Relaxed structures from a DFT study of the gas-phase protolysis AlCl3 + HN(CH3)2 → Al(N(CH3)2)Cl2 + HCl

They can include metastable forms and fragments. Learned potentials proposed many of the starting structures.

A free molecule (2 C, 7 H and 1 N atoms, singlet), relaxed in ωB97X-D3(BJ):
10
pbc="F F F"
C -0.374 0.036 -1.158
H -1.248 -0.629 -1.065
H -0.607 0.787 -1.929
H 0.478 -0.58 -1.516
N -0.128 0.693 0.116
H 0.588 1.4 0.005
C 0.257 -0.237 1.166
H 1.135 -0.866 0.909
H -0.585 -0.916 1.381
H 0.484 0.314 2.092

The reactants' complex (1 Al, 2 C, 3 Cl, 7 H and 1 N atoms, singlet), relaxed in ωB97X-D3(BJ):
14
pbc="F F F"
Al 1.576 -0.454 -0.6
Cl 1.373 -0.977 -2.638
Cl 2.325 -2.001 0.629
Cl 2.326 1.482 -0.211
C -1.077 0.671 -0.811
H -2.13 0.699 -0.492
H -0.623 1.66 -0.668
H -1.012 0.4 -1.873
N -0.315 -0.315 -0.007
H -0.707 -1.24 -0.183
C -0.422 -0.037 1.446
H -1.477 -0.005 1.757
H 0.051 0.933 1.649
H 0.113 -0.816 2.004
